Relaxed surfaces of Sr5Ti4O15 (C2/m)

Miller indices refer to the conventional cell with roughly a = 38.1 Å, b = 3.9 Å, c = 3.9 Å, beta = 91.8°. A slab's termination, or an adsorbate's site, needn't be the most stable one. Unless it was free, the lattice is the bulk crystal's, which may come from another functional.

A (31-2) slab (90 O, 30 Sr and 24 Ti atoms), relaxed in r2SCAN+U with the first 54 atoms held:
144
Lattice="8.7593 0 0 3.1519 19.3645 0 0 0 25.8854" pbc="T T F"
O 3.507 6.043 10.96
O 8.425 15.656 11.08
Sr 7.913 4.165 11.198
Ti 8.383 13.722 11.188
O 3.509 2.196 11.345
O 4.051 13.64 11.292
O 1.671 8.117 11.459
Sr 7.895 0.261 11.55
O 8.513 11.768 11.641
O 6.132 6.246 11.809
O 6.674 17.689 11.755
Ti 1.8 6.163 11.912
Sr 11.029 15.72 11.902
O 1.758 4.229 12.02
O 6.676 13.843 12.141
O 6.141 2.294 12.218
Ti 1.783 2.29 12.262
O 2.138 9.224 12.283
Sr 2.246 11.725 12.251
O 1.768 0.347 12.425
Sr 4.442 8.334 12.599
O 4.55 10.836 12.566
Ti 4.905 17.769 12.588
O 9.306 17.766 12.631
O 8.771 6.216 12.709
O 4.929 15.83 12.83
Sr 4.418 4.339 12.948
Ti 4.887 13.896 12.938
O 9.315 13.814 13.041
O 8.773 2.37 13.094
O 6.934 8.291 13.208
Sr 4.4 0.434 13.299
O 5.017 11.942 13.391
O 3.178 17.863 13.505
O 2.637 6.419 13.558
Ti 7.064 6.337 13.661
Sr 7.534 15.894 13.651
O 7.022 4.403 13.769
O 3.18 14.016 13.89
O 2.645 2.467 13.967
Ti 7.046 2.464 14.011
O 7.402 9.397 14.033
Sr 7.51 11.899 14
O 7.031 0.521 14.174
Sr 9.705 8.508 14.348
O 9.813 11.009 14.316
Ti 10.168 17.943 14.337
O 5.81 17.939 14.381
O 5.275 6.39 14.458
O 10.193 16.004 14.579
Sr 0.922 4.513 14.697
Ti 10.151 14.07 14.687
O 5.277 2.543 14.843
O 5.819 13.987 14.79
O 1.135 6.902 7.449
O 10.612 13.549 7.831
O 1.767 1.857 8.042
Sr 6.086 3.827 7.959
O 8.712 3.93 8.163
O 9 7.778 8.257
O 4.341 5.478 8.427
O 4.872 17.358 8.427
Sr 9.276 19.326 8.398
Ti 8.781 5.779 8.539
O 8.564 0.023 8.726
O 4.544 1.943 8.732
O 2.761 10.488 8.737
Sr 9.369 11.701 8.663
O 4.712 13.381 8.66
Sr 9.283 15.373 8.685
Ti 8.963 1.916 8.788
Sr 2.781 8.073 9.092
O 7.665 17.48 9.084
O 7.048 5.844 9.165
Ti 3.042 13.616 9.179
Ti 3.337 17.45 9.222
Sr 2.727 3.8 9.382
O 5.296 7.873 9.436
O 3.029 15.569 9.36
Sr 2.761 0.01 9.528
O 7.029 2.106 9.459
O 7.689 13.564 9.506
O 2.765 11.55 9.768
Sr 5.744 15.288 9.85
O 7.646 10.417 9.876
O 10.132 17.541 9.884
Ti 5.134 5.928 9.991
O 9.692 5.816 10.076
Sr 5.297 11.484 10.083
O 5.34 4.045 10.385
O 5.031 8.941 10.4
Ti 5.253 2.106 10.467
O 0.807 2.152 10.51
O 10.164 13.658 10.54
Sr 7.602 8.054 10.647
O 5.315 0.187 10.706
Ti 8.347 17.555 10.791
O 3.949 17.712 10.934
O 7.509 10.782 11.255
Sr 1.104 0.546 14.885
O 10.41 12.063 15.166
O 8.451 17.98 15.2
O 3.451 8.604 15.266
Sr 4.156 16.074 15.261
O 3.516 4.589 15.531
Ti 3.684 6.484 15.521
O 7.879 6.469 15.482
Sr 4.114 12.16 15.696
O 8.454 14.083 15.738
O 3.559 0.664 15.878
O 7.842 2.537 15.864
Ti 3.624 2.612 15.913
O 4.218 9.59 16.086
Ti 6.768 18.13 16.287
O 10.981 18.171 16.251
O 1.731 6.609 16.438
Ti 6.606 14.186 16.438
O 6.741 16.056 16.376
Sr 5.95 4.649 16.506
Sr 6.663 8.699 16.511
O 11.017 14.38 16.505
O 1.682 2.615 16.592
O 6.664 12.033 16.559
O 9.229 9.652 16.736
Sr 6.009 0.744 16.758
O 4.596 6.814 16.999
Sr 9.24 16.299 16.989
O 4.841 18.179 16.977
Ti 8.802 6.211 17.124
Ti 8.869 2.584 17.347
O 4.653 2.778 17.338
O 4.82 14.247 17.296
Sr 9.38 12.121 17.479
Sr 2.553 8.604 17.62
O 8.441 4.407 17.654
O 7.835 18.234 17.685
Ti 3.255 18.285 17.714
O 7.047 12.799 17.763
O 8.477 0.837 18.044
O 7.99 7.303 18.114
Ti 3.188 14.616 18.063
O 9.447 9.877 18.211
O 2.819 16.568 18.362
O 2.436 13.347 18.937

A (221) slab (90 O, 30 Sr and 24 Ti atoms), relaxed in r2SCAN+U with the first 57 atoms held:
144
Lattice="8.7892 0 0 0.1459 19.3851 0 0 0 27.1109" pbc="T T F"
O 1.709 2.805 11.607
Ti 3.565 14.349 11.611
O 8.041 14.37 11.569
O 3.823 12.358 11.7
Sr 6.117 0.859 11.814
O 8.556 8.745 11.928
Ti 8.814 6.754 12.017
O 1.881 18.298 12.021
O 4.338 6.733 12.059
O 8.73 4.835 12.269
O 2.892 11.395 12.272
Sr 6.227 16.349 12.259
O 1.898 14.348 12.445
O 4.342 2.89 12.479
Ti 8.779 2.89 12.458
Sr 2.677 8.928 12.65
O 8.749 0.954 12.685
Sr 6.179 12.366 12.72
O 6.957 6.946 12.924
O 4.514 18.404 12.89
Ti 8.866 18.404 12.912
Sr 2.629 4.945 13.111
O 5.964 9.899 13.097
O 0.125 16.459 13.1
O 6.974 2.996 13.349
O 4.517 14.561 13.31
O 0.3 12.549 13.442
Ti 8.831 14.54 13.353
Sr 2.593 1.05 13.555
O 5.032 8.936 13.669
O 0.815 6.924 13.801
Ti 5.29 6.945 13.758
O 7.147 18.489 13.762
O 5.206 5.026 14.01
O 8.157 11.586 14.013
Sr 2.703 16.54 14
O 0.818 3.081 14.22
Ti 5.255 3.081 14.199
O 7.164 14.539 14.187
O 5.226 1.145 14.426
Sr 7.942 9.119 14.391
Sr 2.655 12.557 14.461
O 0.99 18.595 14.632
O 3.434 7.137 14.666
Ti 5.342 18.594 14.653
O 2.44 10.09 14.839
O 5.391 16.65 14.842
Sr 7.894 5.136 14.852
O 3.45 3.187 15.09
Ti 5.307 14.731 15.094
O 0.993 14.752 15.051
O 5.565 12.739 15.183
Sr 7.858 1.241 15.297
O 1.508 9.127 15.41
Ti 1.766 7.136 15.5
O 6.08 7.115 15.542
O 3.623 18.68 15.503
O 8.408 6.439 7.598
O 8.279 2.315 8.09
Sr 0.859 4.509 8.399
O 7.845 18.83 8.467
O 2.39 6.455 8.717
Ti 7.037 6.707 8.668
O 7.128 8.508 8.75
O 2.423 2.569 8.982
O 6.954 4.59 8.993
Sr 0.841 8.333 8.962
O 3.246 9.701 9.013
O 2.2 10.738 9.036
Sr 4.123 16.044 8.963
Ti 6.946 2.831 9.114
O 7.729 12.603 9.096
O 7.453 15.796 9.216
Sr 4.316 11.887 9.372
O 5.152 6.675 9.494
Ti 7.151 17.714 9.514
O 2.607 17.762 9.494
Sr 0.811 0.85 9.562
O 5.228 2.347 9.8
O 2.814 14.141 9.837
Ti 7.134 14.148 10.013
Ti 3.442 6.35 10.114
O 5.398 17.856 10.097
O 3.893 9.631 10.304
O 7.042 12.055 10.293
Ti 3.418 2.679 10.407
O 7.874 6.626 10.399
O 5.402 14.238 10.476
O 3.539 4.598 10.57
Sr 1.124 16.201 10.675
O 7.77 2.505 10.781
O 3.409 0.722 10.935
Sr 6.125 8.546 10.908
Sr 0.957 11.986 10.869
Ti 3.497 18.331 11.03
O 8.008 18.002 11.119
O 0.687 9.614 11.197
Sr 6.044 4.801 11.336
O 1.741 6.93 11.299
O 3.666 16.202 11.412
Sr 8.079 16.732 15.726
O 1.712 5.238 15.76
Ti 1.763 3.216 15.869
O 4.652 11.831 15.87
O 3.671 14.602 15.903
Sr 7.998 12.938 16.076
O 1.643 1.371 16.171
O 5.948 3.365 16.169
Sr 4.4 9.415 16.152
O 6.286 18.882 16.418
Sr 4.285 5.231 16.455
Ti 1.993 18.72 16.546
O 8.73 7.187 16.649
O 1.945 16.842 16.623
O 8.64 3.454 16.697
O 1.671 12.664 16.849
O 6.322 15.076 16.753
Sr 4.318 1.469 16.904
O 7.123 9.365 16.904
Ti 1.809 14.995 17.049
Ti 6.976 7.24 17.106
O 2.494 7.398 17.307
O 8.912 18.995 17.455
O 2.547 3.469 17.7
O 8.848 15.045 17.713
Ti 7.224 3.534 17.837
O 6.68 5.548 17.773
Sr 1.039 9.381 17.759
O 2.921 10.882 17.922
O 6.327 8.779 18.017
O 2.881 19.211 18.049
Ti 7.145 19.195 18.012
O 1.832 11.85 18.056
Sr 4.356 13.044 18.053
Sr 4.485 16.812 18.132
O 6.767 1.688 18.187
Sr 1.099 5.354 18.172
O 6.887 12.844 18.242
Ti 7.07 14.592 18.418
O 2.844 14.912 18.438
Sr 1.064 1.674 18.612
O 6.365 18.144 19.103
O 8.324 3.738 19.223
O 5.73 15.117 19.396
